Relaxed surfaces of COTi2 (I41/amd)

Miller indices refer to the conventional cell with roughly a = 4.3 Å, c = 8.6 Å. A slab's termination, or an adsorbate's site, needn't be the most stable one. Unless it was free, the lattice is the bulk crystal's, which may come from another functional.

A (100) slab (8 C, 8 O and 16 Ti atoms), relaxed in r2SCAN:
32
Lattice="4.2737 0 0 0 8.7294 0 0 0 21.1106" pbc="T T F"
C 0 0.001 7.285
C 2.137 2.182 7.285
O 0 4.416 7.323
O 2.137 6.496 7.323
Ti 2.137 0.115 7.468
Ti 0 2.068 7.468
Ti 2.137 4.224 7.454
Ti 0 6.688 7.454
Ti 0 4.473 9.448
Ti 2.137 6.439 9.448
O 2.137 0.022 9.492
O 0 2.16 9.492
Ti 2.137 2.285 9.528
C 2.137 4.358 9.469
C 0 6.554 9.469
Ti 0 8.627 9.528
C 2.137 2.189 11.642
Ti 2.137 4.262 11.582
O 0 4.387 11.619
O 2.137 6.525 11.619
Ti 0 6.65 11.582
C 0 8.722 11.642
Ti 2.137 0.108 11.662
Ti 0 2.074 11.662
Ti 0 4.479 13.643
Ti 2.137 6.432 13.643
Ti 2.137 2.324 13.657
Ti 0 8.588 13.657
O 2.137 0.051 13.787
O 0 2.131 13.787
C 2.137 4.365 13.825
C 0 6.546 13.825

A (100) slab with H added as an adsorbate (16 C, 1 H, 16 O and 32 Ti atoms), relaxed in r2SCAN with the first 32 atoms held:
65
Lattice="8.5475 0 0 0 8.7294 0 0 0 21.1106" pbc="T T F"
C 0 0.001 6.035
C 4.274 0.001 6.035
C 2.137 2.182 6.035
C 6.411 2.182 6.035
O 0 4.416 6.073
O 4.274 4.416 6.073
O 2.137 6.496 6.073
O 6.411 6.496 6.073
Ti 2.137 0.115 6.218
Ti 6.411 0.115 6.218
Ti 0 2.068 6.218
Ti 4.274 2.068 6.218
Ti 2.137 4.224 6.204
Ti 6.411 4.224 6.204
Ti 0 6.688 6.204
Ti 4.274 6.688 6.204
O 2.137 0.022 8.242
O 6.411 0.022 8.242
O 0 2.16 8.242
O 4.274 2.16 8.242
C 2.137 4.358 8.219
C 6.411 4.358 8.219
Ti 0 4.473 8.198
Ti 4.274 4.473 8.198
Ti 2.137 6.439 8.198
Ti 6.411 6.439 8.198
C 0 6.554 8.219
C 4.274 6.554 8.219
Ti 2.137 2.285 8.278
Ti 6.411 2.285 8.278
Ti 0 8.627 8.278
Ti 4.274 8.627 8.278
Ti 2.137 4.249 10.319
Ti 6.411 4.263 10.334
Ti 4.28 6.653 10.332
Ti 8.541 6.653 10.332
C 0 0 10.397
C 4.273 0 10.397
Ti 2.137 0.134 10.406
Ti 6.411 0.12 10.424
Ti 0.01 2.081 10.42
Ti 4.263 2.081 10.42
C 2.137 2.188 10.418
C 6.411 2.192 10.391
O 0.003 4.387 10.375
O 4.271 4.387 10.375
O 2.137 6.53 10.368
O 6.411 6.531 10.368
Ti 6.411 2.334 12.404
Ti 0.002 4.483 12.406
Ti 4.272 4.483 12.406
Ti 2.137 6.447 12.383
Ti 6.411 6.44 12.398
Ti 0.02 8.589 12.416
Ti 4.253 8.589 12.416
O 6.411 0.058 12.534
O 4.297 2.168 12.503
O 8.524 2.168 12.503
O 2.137 8.681 12.457
Ti 2.137 2.355 12.564
C 2.137 4.383 12.562
C 6.411 4.378 12.568
C 4.276 6.55 12.569
C 8.545 6.55 12.569
H 2.137 1.977 14.31

A (100) slab with H added as an adsorbate (16 C, 1 H, 16 O and 32 Ti atoms), relaxed in r2SCAN with the first 32 atoms held:
65
Lattice="8.5475 0 0 0 8.7294 0 0 0 21.1106" pbc="T T F"
C 0 0.001 6.035
C 4.274 0.001 6.035
C 2.137 2.182 6.035
C 6.411 2.182 6.035
O 0 4.416 6.073
O 4.274 4.416 6.073
O 2.137 6.496 6.073
O 6.411 6.496 6.073
Ti 2.137 0.115 6.218
Ti 6.411 0.115 6.218
Ti 0 2.068 6.218
Ti 4.274 2.068 6.218
Ti 2.137 4.224 6.204
Ti 6.411 4.224 6.204
Ti 0 6.688 6.204
Ti 4.274 6.688 6.204
O 2.137 0.022 8.242
O 6.411 0.022 8.242
O 0 2.16 8.242
O 4.274 2.16 8.242
C 2.137 4.358 8.219
C 6.411 4.358 8.219
Ti 0 4.473 8.198
Ti 4.274 4.473 8.198
Ti 2.137 6.439 8.198
Ti 6.411 6.439 8.198
C 0 6.554 8.219
C 4.274 6.554 8.219
Ti 2.137 2.285 8.278
Ti 6.411 2.285 8.278
Ti 0 8.627 8.278
Ti 4.274 8.627 8.278
Ti 2.138 4.251 10.33
Ti 6.388 4.273 10.328
Ti 4.296 6.639 10.328
Ti 8.546 6.661 10.33
C 0.011 0.003 10.434
Ti 2.147 0.109 10.377
Ti 6.427 0.112 10.432
Ti 4.257 2.07 10.432
Ti 8.537 2.074 10.377
C 2.126 2.179 10.434
C 6.396 2.194 10.385
O 4.261 4.375 10.371
O 8.54 4.395 10.369
O 2.144 6.517 10.369
O 6.424 6.536 10.371
C 4.289 8.718 10.385
Ti 6.397 2.339 12.391
O 8.454 2.317 12.377
Ti 4.261 4.463 12.403
Ti 8.533 4.492 12.386
Ti 2.151 6.42 12.386
Ti 6.423 6.448 12.403
O 2.231 8.594 12.377
Ti 4.287 8.573 12.391
O 6.412 0.074 12.541
O 4.272 2.108 12.541
Ti 2.007 2.292 12.508
Ti 0.13 8.619 12.508
C 2.118 4.331 12.585
C 6.393 4.389 12.564
C 4.291 6.523 12.564
C 0.018 6.581 12.585
H 1.068 1.091 13.947

A (100) slab (16 C, 16 O and 32 Ti atoms), relaxed in HSE06+D4 with the first 32 atoms held:
64
Lattice="8.5475 0 0 0 8.7294 0 0 0 21.1106" pbc="T T F"
C 0 0.001 6.035
C 4.274 0.001 6.035
C 2.137 2.182 6.035
C 6.411 2.182 6.035
O 0 4.416 6.073
O 4.274 4.416 6.073
O 2.137 6.496 6.073
O 6.411 6.496 6.073
Ti 2.137 0.115 6.218
Ti 6.411 0.115 6.218
Ti 0 2.068 6.218
Ti 4.274 2.068 6.218
Ti 2.137 4.224 6.204
Ti 6.411 4.224 6.204
Ti 0 6.688 6.204
Ti 4.274 6.688 6.204
O 2.137 0.022 8.242
O 6.411 0.022 8.242
O 0 2.16 8.242
O 4.274 2.16 8.242
C 2.137 4.358 8.219
C 6.411 4.358 8.219
Ti 0 4.473 8.198
Ti 4.274 4.473 8.198
Ti 2.137 6.439 8.198
Ti 6.411 6.439 8.198
C 0 6.554 8.219
C 4.274 6.554 8.219
Ti 2.137 2.285 8.278
Ti 6.411 2.285 8.278
Ti 0 8.627 8.278
Ti 4.274 8.627 8.278
Ti 2.137 4.24 10.284
Ti 6.411 4.24 10.284
O 0 4.413 10.337
O 4.274 4.413 10.337
O 2.137 6.498 10.337
O 6.411 6.498 10.337
Ti 0 6.672 10.284
Ti 4.274 6.672 10.284
C 0 0 10.356
C 4.274 0 10.356
Ti 2.137 0.125 10.379
Ti 6.411 0.125 10.379
Ti 0 2.057 10.379
Ti 4.274 2.057 10.379
C 2.137 2.182 10.356
C 6.411 2.182 10.356
Ti 2.137 2.332 12.343
Ti 6.411 2.332 12.343
Ti 0 4.494 12.326
Ti 4.274 4.494 12.326
Ti 2.137 6.418 12.326
Ti 6.411 6.418 12.326
Ti 0 8.579 12.343
Ti 4.274 8.579 12.343
O 2.137 0.058 12.484
O 6.411 0.058 12.484
O 0 2.124 12.484
O 4.274 2.124 12.484
C 2.137 4.372 12.513
C 6.411 4.372 12.513
C 0 6.54 12.513
C 4.274 6.54 12.513

A (100) slab with H added as an adsorbate (16 C, 1 H, 16 O and 32 Ti atoms), relaxed in HSE06+D4 with the first 32 atoms held:
65
Lattice="8.5475 0 0 0 8.7294 0 0 0 21.1106" pbc="T T F"
C 0 0.001 6.035
C 4.274 0.001 6.035
C 2.137 2.182 6.035
C 6.411 2.182 6.035
O 0 4.416 6.073
O 4.274 4.416 6.073
O 2.137 6.496 6.073
O 6.411 6.496 6.073
Ti 2.137 0.115 6.218
Ti 6.411 0.115 6.218
Ti 0 2.068 6.218
Ti 4.274 2.068 6.218
Ti 2.137 4.224 6.204
Ti 6.411 4.224 6.204
Ti 0 6.688 6.204
Ti 4.274 6.688 6.204
O 2.137 0.022 8.242
O 6.411 0.022 8.242
O 0 2.16 8.242
O 4.274 2.16 8.242
C 2.137 4.358 8.219
C 6.411 4.358 8.219
Ti 0 4.473 8.198
Ti 4.274 4.473 8.198
Ti 2.137 6.439 8.198
Ti 6.411 6.439 8.198
C 0 6.554 8.219
C 4.274 6.554 8.219
Ti 2.137 2.285 8.278
Ti 6.411 2.285 8.278
Ti 0 8.627 8.278
Ti 4.274 8.627 8.278
Ti 2.137 4.242 10.265
Ti 6.411 4.244 10.295
O 0.003 4.405 10.342
O 4.27 4.405 10.342
O 2.137 6.511 10.335
O 6.411 6.516 10.33
Ti 4.286 6.671 10.287
Ti 8.535 6.671 10.287
C 0 0.003 10.361
C 4.274 0.003 10.361
Ti 6.411 0.142 10.39
Ti 2.137 0.153 10.367
Ti 0.006 2.063 10.375
Ti 4.268 2.063 10.375
C 2.137 2.191 10.392
C 6.411 2.19 10.353
Ti 6.411 2.346 12.339
Ti 4.276 4.501 12.338
Ti 8.545 4.501 12.338
Ti 2.137 6.443 12.313
Ti 6.411 6.427 12.333
Ti 0.022 8.573 12.349
Ti 4.251 8.573 12.349
O 4.296 2.181 12.439
O 8.526 2.181 12.439
O 2.137 8.662 12.403
O 6.411 0.066 12.481
Ti 2.137 2.386 12.494
C 2.137 4.394 12.496
C 6.411 4.387 12.509
C 4.278 6.547 12.505
C 8.543 6.547 12.505
H 2.137 1.994 14.23
